Relaxed surfaces of Zr3ON (R-3)

Miller indices refer to the conventional cell with roughly a = 5.7 Å, c = 15.8 Å. A slab's termination, or an adsorbate's site, needn't be the most stable one. Unless it was free, the lattice is the bulk crystal's, which may come from another functional.

A (0001) slab with O added as an adsorbate (N4O5Zr12), relaxed in RPBE with the first 14 atoms held:
21
Lattice="5.6843 0 0 -2.8421 4.9227 0 0 0 25.3952" pbc="T T F"
O 0 0 6.553
Zr 3.821 0.004 7.529
Zr 0.935 1.612 7.529
Zr 3.77 3.307 7.529
N 0 3.282 8.775
N 2.842 1.641 8.866
Zr -0.954 1.687 10.069
Zr 1.858 3.253 10.069
Zr -0.904 4.905 10.069
O 0 0 11.344
O 0 3.282 11.551
Zr 3.826 0.028 12.826
Zr 0.954 1.595 12.826
Zr 3.747 3.299 12.826
N 2.842 1.641 13.952
N 0 0 14.131
Zr 1.95 0.035 15.418
Zr 4.681 1.673 15.419
Zr 1.896 3.217 15.42
O 0 3.283 16.343
O 2.844 1.642 16.521
